Relaxed structures: amorphous Ge42Sb14Te44

A learned potential made each cell by melting and quenching, and DFT then relaxed it at 0 K.

A cell of the glass, with its volume free (Ge42Sb14Te44), relaxed in r2SCAN+rVV10:
100
Lattice="14.494 0 0 0 14.494 0 0 0 14.494" pbc="T T T"
Ge 11.827 7.803 0.049
Ge 13.088 4.265 0.125
Ge 13.48 11.507 0.134
Sb 10.199 0.537 0.461
Te 7.2 13.706 0.475
Te 3.85 6.759 0.613
Te 5.342 10.579 0.623
Ge 0.49 0.559 0.9
Ge 7.782 7.363 1.077
Ge 5.455 4.463 1.243
Te 1.397 10.033 1.153
Te 3.162 13.9 1.188
Te 13.902 6.48 1.294
Ge 9.403 11.049 1.561
Te 12.201 2.386 1.775
Te 11.865 9.816 1.989
Te 7.902 2.675 2.109
Te 9.912 6.187 2.222
Ge 5.568 7.995 2.355
Te 13.864 13.126 2.462
Ge 7.737 0.133 2.902
Te 1.233 3.479 2.961
Te 10.098 13.493 3.089
Sb 2.385 12.482 3.517
Sb 4.476 1.742 3.785
Ge 6.085 5.758 3.778
Te 8.349 9.68 3.808
Ge 12.676 0.586 4.029
Te 2.664 7.332 3.993
Ge 10.643 8.237 4.023
Sb 8.472 4.567 4.179
Sb 0.17 8.6 4.346
Sb 5.125 11.752 4.29
Ge 0.462 1.539 4.551
Ge 6.048 14.244 4.687
Ge 2.529 0.289 4.888
Ge 2.344 4.908 4.879
Ge 4.665 4.115 5.093
Te 11.957 10.781 5.654
Ge 9.26 11.545 5.72
Te 11.533 2.947 5.85
Te 13.392 6.646 5.931
Sb 6.103 7.471 5.931
Ge 12.702 13.4 6.122
Te 1.264 10.541 6.245
Ge 14.072 2.78 6.47
Te 8.884 7.25 6.596
Ge 0.716 4.944 6.732
Te 8.201 2.344 7.144
Sb 4.548 11.871 7.14
Te 6.884 13.546 7.16
Ge 2.844 14.051 7.193
Sb 5.616 5.027 7.441
Ge 8.64 9.818 7.612
Ge 0.347 13.659 7.591
Ge 12.094 8.932 7.727
Te 2.93 7.963 7.755
Te 10.797 13.653 7.889
Sb 3.845 1.893 8.133
Ge 10.771 1.909 8.264
Ge 14.305 10.052 8.434
Ge 8.298 5.053 8.542
Te 14.099 1.448 8.75
Sb 6.251 9.299 8.812
Ge 6.427 1.346 8.971
Te 11.136 5.538 8.999
Ge 3.66 5.85 9.04
Sb 1.473 4.361 9.215
Te 10.427 10.128 9.569
Ge 1.386 8.627 9.697
Te 0.394 12.199 9.774
Te 7.427 7.195 10.38
Te 0.012 6.491 10.51
Te 7.119 3.391 10.749
Te 3.145 1.551 10.836
Sb 10.313 7.439 10.906
Ge 6.402 10.972 10.945
Te 8.304 12.765 10.925
Te 4.391 12.681 11.05
Ge 12.583 3.602 11.154
Ge 6.315 14.485 11.212
Ge 3.743 5.886 11.513
Sb 12.332 13.544 11.523
Ge 4.632 3.563 11.66
Te 2.826 9.489 11.692
Te 10.959 1.515 11.919
Te 13.016 9.371 12.534
Ge 1.468 5.874 12.836
Ge 5.375 7.115 12.928
Te 0.402 3.213 13.015
Te 11.185 5.073 12.982
Ge 6.361 9.473 13.006
Te 0.321 13.602 13.002
Ge 7.079 1.473 13.277
Ge 0.927 8.459 13.507
Te 7.271 5.389 13.839
Te 8.852 9.012 13.766
Te 10.875 12.489 13.776
Te 4.594 2.389 14.041
Ge 2.988 11.597 14.041

A cell of the glass, with its volume free (Ge42Sb14Te44), relaxed in r2SCAN+rVV10:
100
Lattice="14.5933 0 0 0 14.5933 0 0 0 14.5933" pbc="T T T"
Te 5.663 12.655 0.125
Ge 8.758 1.301 0.225
Te 13.4 7.987 0.256
Ge 2.945 7.903 0.439
Te 1.63 14.061 0.448
Sb 5.686 7.977 0.519
Ge 3.233 11.88 0.495
Te 9.549 13.332 0.462
Te 12.888 1.334 0.894
Ge 11.169 6.855 1.236
Te 9.314 8.691 1.45
Ge 2.33 2.965 1.848
Ge 1.076 9.131 1.792
Te 3.943 5.145 1.872
Sb 10.088 2.915 2.088
Sb 13.512 11.306 2.089
Ge 14.073 13.931 2.132
Ge 6.287 2.151 2.273
Ge 14.153 5.84 2.452
Te 7.665 4.339 2.673
Ge 5.194 9.379 2.733
Te 2.981 10.899 2.944
Sb 10.78 11.365 2.989
Ge 5.367 13.36 3.348
Te 7.09 11.103 3.356
Te 7.815 0.21 3.481
Te 11.705 5.846 3.586
Te 0.452 3.596 3.747
Te 4.178 1.706 3.924
Te 0.868 7.629 4.035
Ge 4.186 5.587 4.427
Te 0.659 14.59 4.359
Ge 4.982 7.922 4.718
Te 11.184 13.491 4.911
Te 11.333 9.418 5.111
Te 7.45 7.81 5.576
Sb 11.866 2.126 5.846
Sb 2.367 4.238 5.816
Ge 13.616 13.148 5.807
Te 4.305 13.188 5.806
Ge 13.744 8.857 5.879
Te 0.567 11.066 5.922
Ge 7.672 1.036 5.994
Sb 6.174 4.688 6.004
Ge 7.74 10.485 5.958
Ge 5.455 2.128 6.218
Te 9.275 3.104 6.274
Te 3.516 9.167 6.461
Ge 5.377 11.012 6.716
Te 12.941 4.59 6.878
Te 1.684 6.398 7.466
Te 8.132 13.585 7.608
Ge 10.206 10.466 7.71
Te 1.876 1.291 7.816
Ge 4.489 0.976 8.185
Sb 5.06 6.155 8.239
Ge 13.486 7.656 8.227
Ge 13.37 13.593 8.206
Te 11.587 0.902 8.415
Te 10.755 8.062 8.821
Ge 12.184 11.578 8.952
Ge 13.589 3.192 9.118
Ge 5.952 13.729 9.104
Te 7.639 5.358 9.263
Te 4.849 11.368 9.26
Ge 0.793 14.277 9.536
Ge 1.23 4.667 9.737
Ge 3.732 4.493 9.854
Te 14.048 9.975 9.914
Te 8.515 11.136 10.014
Ge 4.688 2.323 10.194
Ge 7.64 7.939 10.155
Te 11.736 4.547 10.565
Sb 7.274 2.608 10.783
Sb 10.74 12.588 10.992
Ge 11.989 8.606 11.138
Te 0.94 6.908 11.294
Sb 2.548 13.199 11.26
Te 5.068 7.79 11.351
Te 14.037 1.088 11.459
Te 6.856 14.29 11.5
Ge 1.455 2.834 11.833
Ge 4.381 5.365 12.081
Sb 3.525 1.129 12.289
Ge 12.933 6.509 12.272
Te 9.04 7.269 12.351
Te 10.168 1.524 12.524
Ge 11.085 10.496 12.577
Ge 0.243 13.295 12.804
Ge 12.108 3.371 13.033
Te 6.515 3.963 13.215
Te 2.713 10.093 13.234
Sb 6.001 10.14 13.188
Ge 2.372 6.068 13.399
Ge 8.877 9.624 13.533
Ge 11.72 14.12 13.639
Sb 13.516 10.872 13.81
Te 0.864 4.05 14.211
Ge 6.153 1.345 14.363
Te 10.132 4.736 14.446

A cell of the glass, with its volume free (Ge42Sb14Te44), relaxed in r2SCAN+rVV10:
100
Lattice="14.5715 0 0 0 14.5715 0 0 0 14.5715" pbc="T T T"
Ge 8.158 9.34 0.043
Sb 14.105 1.999 0.296
Sb 10.074 4.941 0.349
Ge 2.252 6.952 0.254
Te 4.28 8.696 0.291
Te 10.151 13.865 0.409
Ge 8.097 2.966 0.829
Te 6.768 12.639 1.135
Te 12.926 6.811 1.203
Te 10.538 10.128 1.323
Te 4.22 1.277 1.431
Ge 6.843 7.455 1.544
Te 1.51 3.862 1.83
Ge 9.692 1.387 1.962
Ge 0.604 8.194 1.989
Te 11.793 2.985 2.055
Ge 12.04 12.307 2.13
Te 0.3 0.131 2.41
Ge 6.159 2.877 2.443
Te 3.227 11.473 2.621
Ge 4.859 13.462 2.69
Te 9.124 6.35 2.868
Te 5.053 5.2 3.008
Ge 11.161 8.138 3.287
Te 13.848 10.241 3.297
Ge 14.089 4.874 3.497
Ge 2.042 1.946 3.662
Sb 8.004 10.934 3.754
Te 6.146 8.828 3.892
Ge 12.809 0.99 4.197
Te 1.384 6.749 4.229
Ge 1.092 12.108 4.287
Ge 9.067 1.187 4.398
Ge 11.024 12.302 4.494
Ge 6.714 1.802 4.603
Ge 5.571 14.222 4.91
Te 14.506 2.809 5.366
Ge 6.116 5.601 5.444
Te 10.105 9.912 5.419
Te 10.426 3.077 5.524
Ge 7.917 7.397 5.478
Te 12.088 6.376 5.588
Ge 9.305 13.689 5.651
Ge 7.117 12.48 5.796
Te 13.105 13.254 5.842
Ge 14.267 8.172 5.863
Te 1.817 10.251 6.259
Ge 4.266 11.434 6.342
Te 3.381 14.003 6.282
Ge 6.476 3.381 6.458
Sb 3.948 6.144 6.955
Sb 3.937 3.303 7.454
Sb 8.805 3.641 7.839
Te 10.589 14.234 7.946
Te 7.303 8.535 7.953
Ge 0.363 11.799 8.026
Ge 12.545 6.398 8.126
Te 12.652 10.223 8.081
Te 0.452 7.091 8.38
Te 6.254 0.372 8.478
Sb 7.187 12.279 8.534
Te 0.513 0.602 8.585
Sb 0.633 3.482 8.583
Ge 10.192 11.467 8.636
Te 12.339 3.874 8.998
Ge 5.538 6.886 8.968
Te 4.691 11.047 9.07
Sb 8.714 1.249 9.522
Te 10.804 7.307 9.903
Sb 4.592 3.088 10.24
Sb 6.837 4.862 10.231
Te 1.463 10.719 10.314
Ge 3.137 12.896 10.438
Sb 3.644 7.843 10.628
Ge 12.511 9.496 10.747
Ge 14.362 14.364 10.958
Ge 3.205 5.166 11.18
Ge 13.762 11.922 11.172
Te 10.576 11.327 11.319
Te 0.925 3.859 11.419
Ge 12.013 5.321 11.353
Te 12.1 0.893 11.563
Te 7.433 12.818 11.932
Sb 7.712 9.954 11.958
Te 10.055 3.816 12.129
Ge 5.483 8.254 12.542
Te 0.739 7.735 12.686
Te 1.54 0.621 12.853
Te 3.592 11.647 12.86
Sb 6.554 5.77 13.014
Ge 13.938 5.465 13.141
Te 7.402 1.794 13.217
Ge 4.731 1.293 13.292
Te 9.762 7.539 13.296
Ge 5.448 13.401 13.53
Te 3.998 4.742 13.667
Te 13.891 11.982 13.853
Ge 12.194 8.841 14.012
Ge 12.551 14.481 13.969
Ge 1.83 13.073 14.549

A cell of the glass, with its volume free (Ge42Sb14Te44), relaxed in r2SCAN+rVV10:
100
Lattice="14.576 0 0 0 14.576 0 0 0 14.576" pbc="T T T"
Te 8.465 14.082 0.041
Te 2.196 3.409 0.139
Te 4.394 6.345 0.278
Sb 10.571 11.945 0.4
Ge 14.521 1.909 0.627
Ge 14.551 9.536 0.613
Te 4.839 12.864 0.572
Sb 3.841 10.151 0.884
Te 0.879 13.893 0.876
Te 12.19 5.195 1.012
Ge 6.884 7.223 1.09
Ge 10.931 2.819 1.226
Ge 8.762 4.231 1.159
Te 12.009 9.217 1.235
Te 6.422 2.846 1.348
Sb 8.112 11.143 1.775
Ge 3.997 4.232 2.184
Sb 1.525 10.723 2.599
Te 11.684 13.329 2.64
Te 5.481 9.046 2.952
Te 8.67 6.072 3.13
Te 3.819 1.051 3.169
Te 14.472 2.645 3.275
Ge 11.276 5.556 3.42
Te 1.566 6.246 3.454
Ge 12.293 10.597 3.535
Te 8.206 1.067 3.934
Te 9.648 9.919 3.856
Ge 2.082 8.678 4.334
Ge 6.138 12.126 4.263
Ge 9.409 12.907 4.277
Sb 11.359 3.122 4.502
Ge 5.85 0.046 4.6
Ge 1.689 1.323 4.681
Te 12.275 7.481 4.807
Ge 12.87 0.432 5.015
Te 3.59 11.8 4.98
Ge 4.325 9.204 5.399
Sb 8.441 3.511 5.536
Te 5.708 4.644 5.458
Te 0.602 13.723 5.577
Ge 1.23 5.46 5.941
Ge 8.076 9.43 6.274
Ge 1.989 3.075 6.449
Te 0.377 9.204 6.41
Te 11.13 13.207 6.352
Te 7.221 11.943 6.791
Te 11.98 4.151 7.045
Ge 13.664 6.488 6.969
Te 5.507 0.747 7.189
Ge 4.392 3.25 7.189
Ge 12.983 1.666 7.34
Te 3.219 6.591 7.333
Ge 7.969 1.749 7.565
Sb 9.116 5.981 7.648
Te 10.56 9.67 7.663
Te 6.736 7.671 8.035
Ge 9.556 14.457 8.065
Ge 4.314 10.595 8.182
Ge 2.262 8.967 8.281
Te 0.683 2.069 8.523
Ge 11.435 7.266 8.553
Te 2.927 12.892 8.722
Te 11.343 1.259 9.438
Te 13.417 11.296 9.397
Ge 5.094 3.698 9.545
Sb 0.657 5.648 9.496
Ge 7.396 2.806 9.744
Ge 9.133 10.229 9.836
Sb 8.549 12.828 9.954
Te 8.944 4.846 10.191
Ge 1.062 8.153 10.306
Ge 1.016 12.474 10.367
Sb 4.658 6.074 10.636
Sb 7.303 8.425 10.683
Te 3.153 2.343 10.825
Te 5.239 10.318 10.795
Te 12.959 5.012 11.02
Ge 13.628 9.319 11.231
Sb 11.184 13.167 11.157
Sb 11.589 7.524 11.297
Te 5.589 14.302 11.364
Te 0.211 0.072 11.61
Ge 2.298 4.931 11.612
Ge 7.44 1.519 11.837
Te 10.351 10.52 12.169
Sb 2.705 8.161 12.405
Te 2.076 11.08 12.449
Ge 9.64 0.526 12.51
Ge 5.816 5.238 12.92
Ge 6.692 12.399 13.071
Te 11.139 2.559 13.155
Ge 14.12 10.915 13.197
Ge 3.799 1.656 13.348
Ge 5.96 2.839 13.373
Ge 2.753 13.878 13.462
Te 8.372 5.791 13.612
Ge 13.36 13.384 13.569
Te 0.505 7.264 14.016
Te 7.412 9.414 14.188

A cell of the glass, with its volume free (Ge42Sb14Te44), relaxed in r2SCAN+rVV10:
100
Lattice="14.5379 0 0 0 14.5379 0 0 0 14.5379" pbc="T T T"
Te 6.523 10.414 0.261
Te 0.383 12.514 0.274
Ge 6.133 2.653 0.389
Ge 6.508 0.195 0.452
Ge 2.669 1.002 0.548
Te 10.441 10.399 0.518
Te 0.588 4.188 0.932
Ge 12.397 3.768 1.142
Ge 2.812 11.652 1.45
Ge 10.995 12.772 1.454
Te 8.59 7.558 2.291
Ge 13.565 9.966 2.313
Sb 13.15 1.451 2.461
Sb 1.52 6.705 2.462
Sb 9.225 3.019 2.747
Ge 5.861 3.795 2.674
Sb 13.376 12.653 2.685
Ge 3.79 1.129 2.841
Sb 7.078 14.353 3.051
Ge 6.603 6.178 3.244
Sb 13.205 6.233 3.244
Te 1.475 9.759 3.197
Ge 9.652 13.571 3.338
Te 5.356 12.106 3.45
Te 3.384 3.724 3.488
Te 4.728 7.973 3.491
Ge 10.819 1.176 3.725
Te 1.874 14.151 4.087
Te 12.208 8.67 4.178
Sb 10.074 5.273 4.399
Ge 6.62 9.77 4.495
Sb 7.127 2.446 4.632
Te 0.128 2.654 4.581
Te 9.702 11.777 5.211
Te 7.558 5.471 5.713
Ge 12.412 11.758 5.716
Ge 3.451 12.385 5.663
Sb 13.813 5.05 5.863
Ge 11.247 1.502 6.075
Ge 11.41 3.952 6.311
Te 1.738 8.046 6.426
Ge 0.641 14.443 6.526
Ge 12.713 14.177 6.709
Te 4.955 10.026 6.765
Te 5.146 14.157 6.985
Ge 13.638 7.883 7.207
Te 9.014 0.814 7.277
Te 8.609 8.987 7.423
Te 1.349 12.162 7.544
Te 4.426 4.757 7.766
Te 1.854 1.828 7.898
Te 12.545 10.32 8.094
Ge 6.203 11.95 8.07
Ge 2.269 6.256 8.248
Ge 10.927 8.016 8.535
Sb 8.936 11.549 8.583
Sb 8.237 3.186 8.752
Te 10.744 4.553 8.75
Sb 5.884 7.756 8.832
Ge 0.347 4.761 8.935
Te 12.429 0.219 9.243
Ge 3.368 14.458 9.202
Ge 2.713 10.136 9.469
Te 13.807 7.018 9.863
Ge 14.501 2.117 10.035
Ge 4.219 3.962 10.27
Ge 14.102 12.891 10.283
Te 5.221 1.609 10.416
Te 3.32 7.581 10.366
Te 4.894 11.694 10.393
Te 7.689 6.224 10.508
Ge 6.333 9.457 10.879
Te 8.106 14.128 11.04
Ge 8.6 10.438 11.101
Te 1.788 4.209 11.242
Te 10.402 8.526 11.238
Sb 9.198 2.152 11.308
Te 1.21 0.168 11.57
Sb 13.168 9.814 11.696
Te 1.528 10.931 11.84
Ge 5.867 5.021 11.863
Te 12.099 12.323 12.053
Ge 11.079 5.456 12.162
Te 12.543 3.187 12.912
Ge 7.404 3.395 12.923
Ge 5.081 9.104 13.047
Ge 14.215 5.364 13.199
Ge 8.577 11.304 13.457
Ge 8.388 13.779 13.605
Ge 2.896 9.996 13.943
Te 3.76 3.134 13.975
Te 5.372 6.604 14.015
Ge 0.305 0.655 14.124
Te 9.183 4.953 14.083
Te 4.288 13.671 14.085
Ge 8.042 7.522 14.168
Te 1.458 7.731 14.225
Te 10.695 0.276 14.336
Ge 13.549 9.035 14.339
Te 12.047 6.86 14.449

A cell of the glass, with its volume free (Ge42Sb14Te44), relaxed in r2SCAN+rVV10:
100
Lattice="14.4655 0 0 0 14.4655 0 0 0 14.4655" pbc="T T T"
Te 12.088 11.107 0.121
Ge 4.228 0.693 0.222
Ge 2.226 2.181 0.369
Sb 13.13 6.297 0.707
Ge 0.453 8.286 0.807
Sb 8.391 2.041 0.934
Te 10.032 4.34 1.122
Ge 0.737 13.226 1.085
Te 12.171 1.224 1.179
Ge 2.128 4.635 1.173
Ge 6.357 6.347 1.293
Ge 2.607 7.156 1.481
Te 9.32 12.702 1.505
Te 5.831 10.924 1.731
Te 9.753 8.376 2.142
Ge 13.326 12.073 2.316
Sb 0.889 1.056 2.418
Ge 5.352 0.799 2.487
Ge 6.918 13.21 2.648
Te 14.39 4.691 2.681
Sb 6.096 3.468 2.795
Ge 7.06 8.62 2.83
Te 13.958 9.496 2.998
Ge 11.187 13.985 3.189
Ge 10.141 5.91 3.383
Te 3.391 3.786 3.598
Ge 3.106 0.468 3.72
Te 3.591 7.986 3.793
Te 9.205 1.159 4.212
Te 3.316 12.381 4.342
Ge 12.841 6.825 4.378
Te 7.962 6.186 4.929
Sb 1.401 9.665 5.237
Te 6.7 9.797 5.25
Sb 7.597 12.501 5.164
Te 11.913 4.33 5.314
Te 13.295 0.489 5.4
Ge 2.765 5.782 5.381
Ge 6.74 3.87 5.613
Te 10.925 8.493 5.926
Ge 2.527 1.182 6.104
Ge 5.153 13.031 6.142
Te 13.309 11.2 6.244
Te 0.228 7.28 6.363
Te 5.125 1.179 6.522
Ge 10.426 1.498 6.528
Ge 13.523 2.73 6.797
Te 4.944 5.345 6.988
Te 1.611 3.409 7.153
Sb 10.108 6.039 7.212
Te 10.093 13.439 7.549
Sb 8.373 3.198 7.743
Ge 8.958 10.221 7.745
Ge 13.104 13.486 7.72
Te 1.642 13.751 7.761
Ge 12.694 9.125 7.938
Te 3.165 9.912 7.928
Ge 5.622 8.569 8.393
Ge 4.581 12.069 8.402
Sb 7.273 0.762 8.849
Te 8.378 7.666 8.959
Te 12.818 1.896 9.235
Te 1.779 6.48 9.342
Te 12.17 5.959 9.445
Te 6.705 10.917 9.477
Ge 6.185 4.901 9.705
Te 10.841 10.66 9.729
Sb 0.747 9.065 9.795
Ge 3.417 13.868 9.754
Ge 11.3 14.068 9.934
Ge 10.46 3.453 10.222
Ge 5.031 1.248 10.295
Te 3.981 3.594 10.628
Te 5.502 7.297 10.832
Te 9.204 1.033 11.007
Ge 9.883 8.544 11.045
Te 14.404 12.318 10.99
Ge 14.136 3.838 11.161
Te 8.211 4.716 11.774
Ge 3.02 6.698 11.763
Ge 2.01 13.671 11.843
Te 13.167 8.835 11.881
Te 2.608 9.412 11.927
Ge 11.48 6.635 11.969
Ge 12.143 12.932 12.513
Sb 0.848 1.579 12.595
Te 11.865 3.35 12.557
Ge 5.684 0.872 12.659
Te 7.387 13.316 12.729
Te 8.464 9.617 13.09
Ge 7.105 2.831 13.242
Te 0.643 5.581 13.262
Sb 5.793 11.025 13.313
Ge 0.306 10.185 13.571
Ge 13.692 14.324 13.901
Ge 10.035 0.216 14.161
Sb 3.096 12.759 14.163
Te 5.209 4.316 14.274
Sb 8.712 6.823 14.279
Te 4.584 7.934 14.397
